Relaxed structures: Fm-3m ErSb(100) on Fm-3m NiO(100)

2 cells of ErSb(100) on 2 of NiO(100), with [010] along [01-1]; the film is strained by −4.0% and −4.2% in the plane and +0.5% along its normal. The learned potential PET-MAD placed the film on the substrate, for up to three pairs of terminations. DFT then relaxed up to 6 Å on each side of the interface, with the rest of the substrate held and the rest of the film rigid, and the same atoms of each slab alone.

The interface (8 Er, 36 Ni, 36 O and 8 Sb atoms), relaxed in r2SCAN+rVV10:
88
Lattice="0 5.8625 0 -5.8727 0 0 0 0 43.2" pbc="T T F"
O -4.407 1.442 6.961
O -1.47 1.442 6.961
Ni -2.939 2.907 6.975
Ni -0.003 2.907 6.975
O -4.407 4.373 6.96
O -1.471 4.373 6.96
Ni -2.939 5.839 6.972
Ni -0.003 5.839 6.972
Ni -4.407 1.441 9.071
Ni -1.471 1.441 9.071
O -2.939 2.906 9.093
O -0.003 2.906 9.093
Ni -4.407 4.372 9.071
Ni -1.471 4.372 9.071
O -2.938 5.838 9.089
O -0.002 5.838 9.089
O -4.405 1.441 11.192
O -1.469 1.441 11.192
Ni -2.937 2.906 11.175
Ni -0.001 2.906 11.175
O -4.406 4.372 11.193
O -1.469 4.372 11.193
Ni -2.938 5.838 11.174
Ni -0.001 5.838 11.174
Ni -4.404 1.44 13.284
Ni -1.468 1.44 13.284
O -2.936 2.906 13.284
O 0 2.906 13.284
Ni -4.404 4.371 13.284
Ni -1.468 4.371 13.284
O -2.936 5.837 13.284
O 0 5.837 13.284
O -4.404 1.445 15.358
O -1.468 1.445 15.358
Ni -2.936 2.911 15.358
Ni 0 2.911 15.358
O -4.404 4.376 15.358
O -1.468 4.376 15.358
Ni -2.936 5.842 15.358
Ni 0 5.842 15.358
Ni -4.404 1.45 17.433
Ni -1.468 1.45 17.433
O -2.936 2.916 17.433
O 0 2.916 17.433
Ni -4.404 4.382 17.433
Ni -1.468 4.382 17.433
O -2.936 5.847 17.433
O 0 5.847 17.433
O -4.404 1.452 19.541
O -1.467 1.454 19.498
Ni -5.872 2.92 19.526
Ni -2.936 2.919 19.526
O -4.404 4.385 19.498
O -1.468 4.384 19.541
Ni -5.872 5.85 19.526
Ni -2.936 5.851 19.526
Ni -4.404 1.462 21.638
Ni -1.467 1.465 21.572
O -5.87 2.926 21.617
O -2.937 2.926 21.617
Ni -4.403 4.396 21.572
Ni -1.467 4.393 21.638
O -2.933 5.858 21.617
O 0 5.857 21.617
O -1.467 1.463 23.527
O -4.404 4.394 23.527
Ni -2.934 2.925 23.739
Ni 0 2.924 23.739
Ni -5.87 5.857 23.739
Ni -2.936 5.855 23.739
O -4.402 1.458 23.895
O -1.466 4.389 23.895
Er -4.4 1.448 26.219
Er -1.464 4.379 26.219
Sb -1.464 1.446 26.354
Sb -4.4 4.377 26.354
Sb -4.399 1.441 29.449
Er -1.462 1.441 29.447
Er -4.399 4.372 29.447
Sb -1.462 4.372 29.449
Sb -1.462 1.441 32.484
Sb -4.399 4.372 32.484
Er -4.398 1.439 32.59
Er -1.462 4.37 32.59
Er -1.464 1.439 35.495
Er -4.4 4.37 35.495
Sb -4.399 1.44 35.847
Sb -1.463 4.371 35.847

The strained slab of Fm-3m ErSb(100) alone (8 Er and 8 Sb atoms), relaxed in r2SCAN+rVV10:
16
Lattice="0 5.8625 0 -5.8727 0 0 0 0 23.04" pbc="T T F"
Sb -1.465 1.438 6.75
Sb -4.401 4.369 6.751
Er -4.401 1.438 7.062
Er -1.465 4.369 7.062
Er -1.464 1.438 9.924
Er -4.401 4.369 9.924
Sb -4.401 1.438 10.056
Sb -1.464 4.369 10.056
Sb -1.464 1.439 13.02
Sb -4.401 4.37 13.02
Er -4.4 1.437 13.125
Er -1.464 4.368 13.125
Er -1.466 1.437 16.03
Er -4.402 4.368 16.03
Sb -4.401 1.438 16.382
Sb -1.465 4.369 16.382
